Relaxed point defects in Sr3Ga4O9 (P-1)

Each is one defect in a periodic cell, named by the atoms that it adds and removes. Nearby atoms may have rearranged, and its site needn't be the most stable one. Unless it was free, the lattice is the bulk crystal's, which may come from another functional.

One interstitial B atom (BGa24O54Sr18, charge +3), loosely relaxed in r2SCAN:
97
Lattice="-8.9203 -7.7373 -0.0061 0.7408 -7.696 9.2726 -1.6747 7.7826 9.2763" pbc="T T T"
Sr -7.982 -6.974 1.378
Ga -2.388 -1.248 1.819
O -5.816 -5.764 1.914
O -1.375 -2.773 2.229
Ga -2.589 -4.152 2.414
O -9 -5.783 3.261
O -4.066 -3.526 3.357
O -2.86 -0.69 3.532
O -7.805 -8.74 3.993
Ga -4.279 -1.795 4.094
B -6.78 -7.839 4.24
Sr -4.703 -5.697 4.216
Sr -2.834 1.705 4.229
O -6.869 -6.714 5.009
Ga -8.569 -5.828 5.017
Sr -1.14 -1.655 5.075
Ga -1.675 -5.763 5.155
O -3.096 -6.919 5.659
O -0.915 0.752 5.711
O -8.415 -4.155 5.785
O -4.621 1.452 5.812
O -1.884 -4.018 5.85
O -3.888 -1.909 5.893
O -6.081 -9.836 5.991
Ga -1.022 4.214 6.738
Ga -3.373 -3.427 6.806
O -4.598 -4.828 6.885
O -2.199 2.869 7.097
Ga -3.62 -6.359 7.368
O -0.237 -1.897 7.433
O -6.849 -1.764 7.458
Sr -4.832 -0.339 7.543
Ga -1.317 1.281 7.456
Sr -0.069 -4.396 7.584
Sr -4.546 3.357 7.583
Sr -7.05 -8.375 7.735
Sr -6.84 -4.218 7.756
O -8.499 -6.257 8.12
O -1.97 -6.094 8.14
O -9.253 0.118 8.224
O -6.505 1.614 8.22
O -4.654 -7.558 8.295
O -9.316 -2.967 8.376
O -2.417 0.15 8.394
O -5.113 -10.4 8.537
Ga -3.691 -9.176 8.532
O -3.036 -2.755 8.505
Ga -8.273 -1.441 8.53
Ga -1.605 -1.543 8.577
Ga -1.591 -6.142 9.948
Ga -8.26 -6.252 9.97
O -0.127 -4.965 10.005
Ga -6.131 1.672 10.03
O -0.65 -7.786 10.086
O -6.997 -4.859 10.111
O -4.724 2.899 10.051
O -7.359 -7.874 10.24
O -3.312 -9.187 10.334
O -1.222 -1.595 10.385
O -8.148 -1.381 10.41
O -5.325 -0.005 10.391
Sr -9.809 -3.472 10.673
Sr -5.198 -10.916 10.955
Sr -4.915 -7.239 11.014
O -9.677 -5.899 11.037
Sr -3.2 -3.227 11.023
Sr -2.816 0.446 11.047
Ga -8.476 -9.04 11.136
O -2.924 -5.725 11.093
Ga -6.521 -1.107 11.191
O -7.552 -10.6 11.514
Ga -8.795 -11.932 11.671
Ga -6.575 -4.222 11.771
O -5.674 -2.616 11.833
O -5.744 -5.582 12.624
O -8.234 -3.794 12.622
O -3.724 2.131 12.623
O -1.327 -3.639 12.689
O -5.177 -9.026 12.766
O -3.053 -1.348 12.836
O -8.936 -8.496 12.851
O -7.175 -0.522 13.024
Ga -1.419 -1.894 13.405
Sr -8.873 -6.135 13.495
Ga -8.113 -2.289 13.547
Sr -7 -9.321 14.274
Sr -4.896 -1.575 14.324
Ga -5.492 -5.736 14.445
O -6.92 -6.871 14.919
O -1.741 1.486 15.036
O -5.673 -3.974 15.127
O -0.975 -2 15.201
Ga -7.073 -3.498 16.235
O -8.318 -4.812 16.409
Ga -7.39 -6.389 16.647
O -4.043 -1.82 16.647
Sr -2.037 -0.325 16.711

One interstitial B atom (BGa24O54Sr18, charge +1), loosely relaxed in r2SCAN:
97
Lattice="-8.9203 -7.7373 -0.0061 0.7408 -7.696 9.2726 -1.6747 7.7826 9.2763" pbc="T T T"
Ga -2.482 -1.296 1.673
Sr -7.79 -7.24 1.793
O -5.748 -5.768 1.893
Ga -2.563 -3.629 2
O -8.954 -5.619 3.291
O -4.003 -3.595 3.25
O -8.075 -9.034 3.442
O -1.079 -3.687 3.351
O -2.85 -0.743 3.46
Ga -4.273 -1.855 3.988
Sr -2.839 1.694 4.209
Sr -4.82 -5.997 4.264
B -1.672 -4.513 4.278
Sr -0.987 -1.543 4.952
Ga -8.456 -5.724 5.076
O -6.824 -6.262 5.638
O -1.804 -4.026 5.59
O -0.922 0.864 5.666
O -3.198 -7.32 5.757
O -8.577 -3.981 5.813
O -3.957 -1.962 5.812
O -4.654 1.431 5.759
O -6.116 -9.726 5.892
Ga -3.309 -3.455 6.624
O -4.429 -4.885 6.79
Ga -1.118 4.313 6.826
O -2.329 2.957 7.05
Ga -3.584 -6.45 7.347
Sr -7.115 -8.08 7.435
O -6.912 -1.887 7.409
O -0.185 -1.868 7.356
Ga -1.411 1.389 7.382
Sr -0.192 -4.46 7.54
Sr -6.761 -4.404 7.535
Sr -4.905 -0.375 7.47
Sr -4.655 3.35 7.636
O -4.762 -7.53 8.249
O -1.963 -6.218 8.178
O -8.675 -6.068 8.164
O -2.792 -2.861 8.291
O -2.475 0.174 8.277
O -6.465 1.633 8.272
O -5.09 -10.517 8.48
Ga -3.805 -9.158 8.465
O -9.682 -2.699 8.496
Ga -1.547 -1.462 8.476
O -9.148 0.172 8.469
Ga -8.252 -1.491 8.565
Ga -1.646 -6.15 10.005
Ga -8.289 -6.105 9.978
O -7.458 -7.787 10.127
O -6.879 -4.87 10.058
O -0.52 -4.657 10.052
Ga -6.045 1.592 10.079
O -0.613 -7.696 10.242
O -5.159 -0.082 10.228
O -4.493 2.687 10.162
O -3.494 -8.979 10.272
O -1.313 -1.396 10.333
O -7.863 -1.56 10.37
Sr -3.017 -3.342 10.711
Sr -5.277 -10.938 10.934
Sr -2.799 0.723 10.906
Sr -5.067 -7.203 10.959
Sr -9.781 -3.221 10.986
Ga -8.532 -8.928 11.077
O -3.023 -5.76 11.124
O -9.634 -5.725 11.136
Ga -6.22 -1.267 11.147
O -7.629 -10.5 11.461
O -5.265 -2.818 11.615
Ga -8.861 -11.826 11.71
Ga -6.516 -4.191 11.749
O -5.203 -9.086 12.739
O -6.016 -5.704 12.673
O -7.991 -3.574 12.7
O -1.447 -3.431 12.674
O -8.93 -8.365 12.814
O -6.73 -0.683 12.836
O -3.719 2.037 13.131
O -2.981 -0.791 13.185
Ga -8.153 -1.804 13.364
Ga -1.386 -1.724 13.455
Sr -8.791 -5.953 13.598
Sr -7.042 -9.314 14.268
Sr -5.039 -1.864 14.274
Ga -3.189 0.692 14.327
Ga -5.561 -5.792 14.456
O -6.935 -6.926 15.066
O -5.752 -4.059 15.177
O -0.995 -1.889 15.227
O -1.702 1.217 15.179
Ga -7.239 -3.425 16.116
O -8.405 -4.821 16.351
O -4.06 -1.863 16.705
Ga -7.403 -6.335 16.773
Sr -1.898 -0.501 17.035

One interstitial B atom (BGa24O54Sr18, charge +2, atomic moments summing to 0.7 μB), loosely relaxed in r2SCAN:
97
Lattice="-8.9203 -7.7373 -0.0061 0.7408 -7.696 9.2726 -1.6747 7.7826 9.2763" pbc="T T T"
Sr -7.769 -7.245 1.801
Ga -2.559 -1.134 1.772
O -5.746 -5.762 1.897
Ga -2.737 -3.704 2.071
O -8.944 -5.62 3.298
O -4.111 -3.599 3.296
O -1.219 -3.551 3.269
O -8.074 -9.052 3.441
O -2.888 -0.769 3.54
Ga -4.353 -1.863 4.056
B -1.678 -4.445 4.248
Sr -4.856 -6.029 4.287
Sr -2.835 1.747 4.253
Sr -0.948 -1.504 4.994
Ga -8.453 -5.719 5.089
O -1.774 -3.975 5.555
O -3.172 -7.3 5.736
O -6.826 -6.269 5.658
O -0.926 0.875 5.666
O -8.58 -3.982 5.826
O -4.66 1.42 5.758
O -6.098 -9.708 5.889
O -4.027 -2.01 5.857
Ga -3.295 -3.479 6.638
O -4.397 -4.92 6.817
Ga -1.127 4.31 6.832
O -2.329 2.943 7.042
Ga -3.538 -6.481 7.357
O -6.931 -1.881 7.406
O -0.146 -1.852 7.367
Ga -1.402 1.381 7.392
Sr -7.081 -8.077 7.466
Sr -6.751 -4.391 7.534
Sr -0.169 -4.445 7.531
Sr -4.926 -0.372 7.477
Sr -4.657 3.33 7.588
O -1.906 -6.242 8.169
O -8.668 -6.069 8.168
O -4.678 -7.567 8.311
O -2.723 -2.907 8.287
O -2.468 0.154 8.271
O -6.477 1.635 8.25
O -5.099 -10.532 8.473
Ga -3.781 -9.221 8.456
O -9.715 -2.678 8.5
Ga -1.521 -1.472 8.481
O -9.155 0.186 8.464
Ga -8.268 -1.483 8.561
Ga -8.286 -6.094 9.98
Ga -1.59 -6.138 9.984
O -7.456 -7.779 10.139
O -6.876 -4.862 10.053
O -0.47 -4.666 10.052
Ga -6.077 1.589 10.052
O -4.54 2.749 10.122
O -5.159 -0.052 10.226
O -3.459 -9.175 10.3
O -0.596 -7.739 10.259
O -1.319 -1.41 10.339
O -7.863 -1.547 10.364
Sr -3.017 -3.381 10.696
Sr -5.358 -10.969 10.925
Sr -2.78 0.699 10.884
Sr -5.071 -7.228 10.964
Sr -9.757 -3.221 10.98
Ga -8.543 -8.912 11.086
O -2.972 -5.848 11.121
O -9.641 -5.711 11.132
Ga -6.216 -1.257 11.135
O -7.653 -10.483 11.495
O -5.251 -2.802 11.592
Ga -6.496 -4.181 11.738
Ga 0.056 -4.089 11.735
O -5.966 -5.692 12.646
O -5.234 -9.065 12.723
O -7.975 -3.573 12.694
O -1.47 -3.439 12.669
O -8.95 -8.35 12.814
O -6.73 -0.68 12.826
O -3.648 2.092 13.092
O -2.978 -0.766 13.168
Ga -8.145 -1.807 13.362
Ga -1.397 -1.724 13.443
Sr -8.779 -5.953 13.589
Sr -7.078 -9.318 14.27
Sr -5.021 -1.858 14.254
Ga -3.167 0.722 14.301
Ga -5.559 -5.792 14.438
O -6.935 -6.925 15.042
O -5.748 -4.054 15.152
O -0.991 -1.897 15.211
O -1.689 1.237 15.167
Ga -7.236 -3.426 16.093
O -8.403 -4.817 16.321
Ga -7.413 -6.336 16.746
O -4.03 -1.88 16.704
Sr -1.874 -0.501 17.006
